Relaxed structures from a DFT study of the asymmetric 35.4° grain boundary (1 -4 1)/(-11 -4 5) (Σ27) in CsCl-type NiAl

They can include metastable forms and reference structures, such as a clean host or a free molecule. Learned potentials proposed many of the starting structures, and made any amorphous part.

A form of the boundary (138 Al and 138 Ni atoms), relaxed in r2SCAN:
276
Lattice="9.498 0 0.0048 -4.3173 10.99 -0.0101 -4.5145 -1.0035 31.7802" pbc="T T T"
Al 0.859 1.843 0.028
Ni 5.611 1.839 0.034
Ni -2.159 5.495 0
Al 2.59 5.495 0
Ni -3.02 8.129 0.648
Al 1.739 8.131 0.634
Ni 3.027 0.81 0.695
Al 7.775 0.811 0.68
Al -0.003 4.485 0.68
Ni 4.737 4.489 0.701
Al -0.862 7.115 1.332
Al 0.876 10.773 1.338
Ni 2.161 3.485 1.408
Al 6.895 3.475 1.372
Ni 3.889 7.124 1.36
Ni -3.867 10.766 1.354
Ni -0.444 2.465 2.047
Ni 1.298 6.119 2.002
Al 6.032 6.117 2.04
Al -1.706 9.741 2.01
Ni 3.047 9.726 1.995
Al 4.305 2.458 2.056
Al 1.732 1.429 2.702
Ni 6.482 1.426 2.709
Ni -1.324 5.104 2.738
Al 3.445 5.119 2.739
Ni 0.469 8.709 2.671
Al 5.214 8.727 2.695
Al 8.646 0.392 3.338
Ni 3.909 0.392 3.353
Al 0.848 4.119 3.382
Ni 5.577 4.124 3.395
Ni -2.143 7.687 3.386
Al 2.598 7.69 3.386
Al 0.025 6.695 4.035
Ni -2.968 10.337 4.039
Al 1.756 10.33 3.992
Al -1.789 3.091 4.084
Ni 2.976 3.125 4.116
Ni 4.745 6.741 4.144
Ni 0.398 2.139 4.644
Al 5.21 2.099 4.699
Al -0.827 9.323 4.675
Ni 3.905 9.281 4.672
Al -2.607 5.672 4.816
Ni 2.14 5.665 4.805
Ni 7.335 0.976 5.345
Al 2.562 1.075 5.35
Ni -0.435 4.685 5.427
Ni 1.35 8.246 5.431
Al 4.273 4.74 5.485
Al -3.391 8.296 5.488
Al 0.048 0.055 5.891
Ni 4.772 0.06 5.901
Ni -1.184 7.246 6.008
Ni 6.373 3.747 6.336
Al 3.516 7.338 6.302
Al 1.642 3.594 6.389
Al -0.968 2.641 6.65
Ni 3.875 2.699 6.563
Al 2.581 9.937 6.636
Ni -2.151 10.073 6.646
Al 0.891 6.2 6.833
Ni 5.577 6.237 6.802
Al -0.016 9.104 7.274
Al 6.177 1.554 7.472
Al -1.558 5.28 7.705
Ni 3.144 5.27 7.715
Ni -1.153 0.494 7.85
Al 3.68 0.699 7.881
Al -4.105 9.366 7.94
Ni -2.465 7.653 8.028
Ni 1.93 7.86 8.076
Ni 0.085 2.966 8.63
Al 1.153 0.841 8.669
Ni 4.713 2.959 8.681
Ni 4.327 7.49 8.919
Ni -2.418 3.398 9.035
Al 5.436 5.313 9.085
Ni -1.72 9.814 9.084
Al 2.325 3.405 9.221
Ni 0.754 5.399 9.204
Al -0.391 7.55 9.221
Al 2.949 9.75 9.169
Al -1.38 1.386 9.961
Ni 3.292 1.305 10.059
Ni -1.87 5.926 10.207
Al 2.874 6.033 10.218
Al -3.141 8.099 10.248
Al 0.368 10.234 10.161
Ni -4.397 10.286 10.163
Ni 1.62 8.168 10.466
Al -0.574 3.913 10.679
Al 5.546 1.868 10.794
Ni 4.123 3.913 10.806
Ni 0.84 1.859 10.972
Al 2.063 -0.299 11.276
Ni 6.824 -0.267 11.317
Ni 5.058 6.374 11.425
Al 3.832 8.525 11.373
Ni -0.975 8.561 11.408
Al 0.305 6.417 11.543
Al -3.12 4.34 11.67
Ni 1.628 4.37 11.683
Ni -1.832 2.276 12.141
Al 2.934 2.322 12.176
Al -0.491 0.204 12.371
Ni 4.269 0.262 12.365
Ni -3.535 9.029 12.505
Al -2.291 6.885 12.619
Al 1.178 9.071 12.59
Ni 2.463 6.921 12.652
Ni -0.989 4.803 12.912
Al 3.766 4.858 12.941
Al 0.354 2.773 13.21
Ni 5.133 2.786 13.185
Ni 1.663 0.692 13.496
Al 6.399 0.678 13.503
Al -1.388 9.537 13.646
Ni 3.375 9.526 13.642
Al -4.859 7.383 13.778
Ni -0.158 7.382 13.794
Ni -3.557 5.303 14.011
Al 1.178 5.311 14.03
Al -2.243 3.235 14.364
Ni 2.499 3.253 14.388
Ni -0.923 1.15 14.602
Al 3.82 1.169 14.609
Al -3.968 9.994 14.754
Ni 0.75 10.026 14.788
Ni -2.716 7.854 14.901
Al 2.033 7.878 14.934
Ni 3.33 5.793 15.145
Al -1.407 5.766 15.17
Ni -0.064 3.708 15.479
Al 4.678 3.719 15.472
Al 1.232 1.618 15.728
Ni 5.976 1.622 15.753
Al -6.567 10.477 15.881
Ni -1.818 10.477 15.881
Ni -5.294 8.342 16.029
Al -0.55 8.346 16.053
Al -3.996 6.244 16.309
Ni 0.747 6.256 16.302
Ni -2.648 4.17 16.637
Al 2.09 4.198 16.612
Al -1.351 2.086 16.848
Ni 3.398 2.11 16.881
Ni -0.068 -0.062 16.993
Al 4.65 -0.03 17.027
Al -3.138 8.794 17.172
Ni 1.605 8.813 17.18
Ni -1.816 6.71 17.393
Al 2.925 6.729 17.417
Al -0.496 4.653 17.752
Ni 4.239 4.66 17.77
Ni 0.84 2.582 17.987
Al 5.541 2.581 18.004
Ni -2.692 0.438 18.139
Al 2.07 0.426 18.136
Al -5.717 9.285 18.278
Ni -0.98 9.272 18.286
Ni -4.451 7.177 18.597
Al 0.328 7.191 18.571
Al -3.083 5.106 18.841
Ni 1.671 5.16 18.869
Ni -1.781 3.043 19.129
Al -0.496 0.893 19.192
Al 2.973 3.079 19.163
Ni 4.217 0.934 19.276
Ni -3.587 9.702 19.417
Al 1.173 9.759 19.411
Al -2.252 7.642 19.606
Ni 2.515 7.688 19.641
Ni -0.946 5.594 20.099
Al 3.802 5.624 20.112
Al 0.377 3.547 20.239
Al -3.15 1.438 20.409
Ni 1.657 1.403 20.374
Ni -4.376 3.589 20.356
Ni -6.142 10.231 20.465
Al -1.381 10.263 20.505
Ni -0.158 8.105 20.81
Ni -3.441 6.051 20.975
Al -4.863 8.096 20.988
Al 1.256 6.051 21.103
Ni -0.938 1.796 21.316
Al 3.823 1.865 21.534
Al 0.314 -0.271 21.62
Ni 5.08 -0.322 21.619
Al -2.192 3.931 21.563
Ni 2.552 4.037 21.575
Ni -2.61 8.658 21.723
Al 2.062 8.577 21.82
Al -2.267 0.213 22.613
Al 1.073 2.413 22.561
Ni -0.072 4.565 22.578
Al -1.643 6.558 22.561
Ni 2.402 0.15 22.697
Al -4.754 4.651 22.696
Ni 3.1 6.566 22.746
Ni -3.645 2.474 22.863
Ni -4.031 7.004 23.101
Al -0.471 9.122 23.113
Ni 0.597 6.997 23.152
Ni -1.248 2.104 23.706
Al 4.788 0.598 23.842
Ni 3.147 2.311 23.754
Al -2.998 9.265 23.901
Ni 1.835 9.47 23.932
Ni -2.461 4.694 24.067
Al 2.24 4.683 24.076
Al -5.495 8.409 24.31
Al 0.698 0.86 24.508
Al -0.209 3.764 24.948
Ni -4.895 3.727 24.98
Ni 2.833 -0.11 25.136
Al -1.899 0.026 25.145
Al 1.65 7.322 25.132
Ni -3.193 7.264 25.219
Ni -5.691 6.217 25.445
Al -0.96 6.369 25.392
Al -2.834 2.625 25.479
Ni 1.866 2.718 25.774
Ni -4.089 9.904 25.88
Al 0.635 9.908 25.89
Al 4.073 1.668 26.294
Al -3.591 5.224 26.297
Ni -0.668 1.717 26.351
Ni 1.117 5.279 26.355
Al -1.88 8.888 26.432
Ni -6.653 8.987 26.436
Ni -1.458 4.298 26.977
Al 3.289 4.292 26.966
Al 1.51 0.64 27.107
Ni -3.222 0.683 27.11
Ni 0.284 7.825 27.138
Al -4.527 7.865 27.083
Ni -4.063 3.222 27.638
Ni 3.651 -0.373 27.743
Al 0.657 3.269 27.747
Ni -2.294 6.838 27.666
Al 2.471 6.873 27.698
Al -1.074 -0.367 27.789
Al -1.916 2.274 28.396
Ni 2.825 2.276 28.395
Ni -4.895 5.84 28.387
Al -0.166 5.844 28.4
Al -7.964 9.572 28.443
Ni -3.227 9.571 28.429
Al -2.763 4.845 29.043
Ni 2.006 4.859 29.044
Al -4.531 1.237 29.087
Ni 0.213 1.254 29.11
Ni -5.8 8.538 29.073
Al -1.05 8.535 29.08
Al -5.35 3.847 29.741
Al -3.623 7.506 29.726
Ni 1.126 7.498 29.734
Ni -2.365 0.238 29.787
Al 2.388 0.223 29.772
Ni -0.616 3.845 29.78
Al -0.194 -0.809 30.444
Ni 4.549 -0.802 30.427
Ni -3.207 2.84 30.422
Al 1.545 2.849 30.45
Al -6.213 6.489 30.41
Ni -1.479 6.479 30.374
Al -1.057 1.832 31.147
Ni 3.702 1.835 31.134
Ni -4.055 5.475 31.081
Al 0.686 5.478 31.101
Al -7.093 9.152 31.102
Ni -2.345 9.153 31.086
Ni -4.929 8.124 31.748
Al -0.176 8.12 31.753
